Relaxed structures from a DFT study of a vacancy of O next to interstitial H in ZnO (P63mc)

They can include metastable forms, forms that only their symmetry keeps from distorting, and reference structures, such as a clean host or a free molecule. Many lattices were held, and may come from another functional. Learned potentials proposed many of the starting structures, and made any amorphous part.

A supercell with the defect (1 H, 69 O and 70 Zn atoms, charge +1), relaxed in r2SCAN:
140
Lattice="0 11.2078 -5.2115 8.0885 -8.4059 -5.2115 -8.0885 -8.4059 -5.2115" pbc="T T T"
O 0.002 -9.336 -13.659
O 0.006 -3.73 -13.658
Zn 0.006 -7.465 -13.035
Zn -1.608 -4.67 -13.032
Zn 1.616 -4.667 -13.026
Zn -3.233 -1.862 -13.043
Zn 0.004 -1.868 -13.016
Zn 3.236 -1.868 -12.979
O 0.048 -13.076 -11.053
O 1.645 -10.313 -11.056
O 0.016 -7.486 -11.056
O 3.234 -7.476 -11.059
O 1.623 -4.667 -11.054
O -3.232 -1.851 -11.057
O -4.854 0.955 -11.058
O -1.621 0.952 -11.057
O -1.601 -10.283 -11.05
O -3.222 -7.481 -11.047
O -1.601 -4.675 -11.05
O 0.002 -1.861 -11.046
O 3.235 -1.87 -11.024
O 1.621 0.933 -11.046
O 4.85 0.934 -11.046
Zn -3.199 -3.714 -10.463
Zn -0.008 -14.948 -10.418
Zn -1.603 -12.148 -10.427
Zn 1.623 -12.142 -10.404
Zn 0.015 -9.351 -10.427
Zn -1.599 -6.547 -10.431
Zn 1.622 -6.533 -10.422
Zn 0.012 -3.73 -10.42
Zn 3.234 -3.741 -10.399
Zn -4.852 -0.915 -10.437
Zn -1.613 -0.915 -10.426
Zn 1.617 -0.93 -10.405
Zn 4.854 -0.93 -10.406
Zn -6.472 1.884 -10.431
Zn -3.236 1.885 -10.432
Zn 0.003 1.871 -10.425
Zn 3.236 1.872 -10.407
Zn 6.469 1.871 -10.424
O 1.637 -12.151 -8.455
O -1.604 -12.146 -8.451
O 0.012 -9.347 -8.451
O -4.853 -0.926 -8.455
O -6.468 1.88 -8.456
O -3.239 1.881 -8.457
O -4.854 4.692 -8.461
O -3.23 -9.343 -8.447
O 3.235 -9.339 -8.445
O -4.852 -6.554 -8.443
O -1.612 -6.539 -8.449
O 1.622 -6.538 -8.446
O 4.85 -6.539 -8.447
O -6.485 -3.728 -8.446
O -3.221 -3.726 -8.444
O 0.001 -3.734 -8.441
O 3.235 -3.739 -8.428
O 6.47 -3.736 -8.443
O -1.62 -0.93 -8.447
O 1.616 -0.935 -8.432
O 4.856 -0.933 -8.434
O -0.005 1.87 -8.447
O 3.235 1.874 -8.424
O 6.475 1.87 -8.446
O -1.622 4.675 -8.448
O 1.62 4.669 -8.425
O 4.851 4.666 -8.426
Zn -4.852 -4.669 -8.152
Zn -4.851 -10.273 -7.823
Zn -1.61 -10.279 -7.825
Zn 1.625 -10.274 -7.808
Zn 4.846 -10.272 -7.809
Zn -3.214 -7.485 -7.829
Zn 0.009 -7.479 -7.825
Zn 3.236 -7.468 -7.806
Zn -1.6 -4.678 -7.822
Zn 1.616 -4.675 -7.808
Zn 4.854 -4.676 -7.809
Zn -0.004 -1.865 -7.812
Zn 3.237 -1.867 -7.81
Zn 6.473 -1.867 -7.815
Zn -6.467 -1.846 -7.827
Zn -3.238 -1.846 -7.827
Zn -4.853 0.946 -7.822
Zn -1.625 0.941 -7.822
Zn 1.609 0.935 -7.821
Zn 4.859 0.937 -7.817
Zn -3.235 3.742 -7.816
Zn -0.006 3.737 -7.822
Zn 3.235 3.738 -7.784
Zn -1.621 6.536 -7.807
Zn 1.615 6.549 -7.83
O -0.001 -7.468 -5.842
O 3.235 -7.472 -5.829
O 6.472 -7.467 -5.841
O -6.45 -7.429 -5.846
O -3.258 -7.428 -5.846
O -1.665 -4.671 -5.843
O 1.605 -4.675 -5.829
O 4.865 -4.675 -5.83
O -3.263 -1.908 -5.845
O -0.019 -1.878 -5.838
O 3.235 -1.871 -5.832
O -1.634 0.923 -5.844
O 1.603 0.924 -5.837
O -3.243 3.739 -5.843
O -0.016 3.731 -5.84
O 3.236 3.737 -5.782
O -1.62 6.545 -5.836
O 1.615 6.555 -5.845
O 0.004 9.357 -5.847
H -4.853 -4.669 -5.664
Zn 1.581 4.692 -5.251
Zn -4.854 -6.528 -5.201
Zn -1.607 -6.543 -5.208
Zn 1.619 -6.543 -5.194
Zn 4.851 -6.542 -5.197
Zn -3.237 -3.737 -5.191
Zn -0.015 -3.744 -5.214
Zn 3.236 -3.743 -5.215
Zn 1.606 -0.95 -5.217
Zn 4.862 -0.951 -5.216
Zn -4.853 -0.92 -5.202
Zn -1.634 -0.941 -5.216
Zn 3.234 1.827 -5.25
Zn -3.241 1.872 -5.212
Zn -0.016 1.861 -5.22
Zn -1.631 4.676 -5.212
Zn -0.004 7.49 -5.215
O -3.254 -3.743 -3.243
O -0.014 -3.738 -3.24
O 3.236 -3.734 -3.236
O -1.629 -0.941 -3.24
O 1.614 -0.938 -3.236
O -0.006 1.864 -3.238
Zn -0.007 -1.872 -2.615
Zn -1.627 0.928 -2.61
Zn 1.6 0.92 -2.617
Zn -0.017 3.725 -2.611
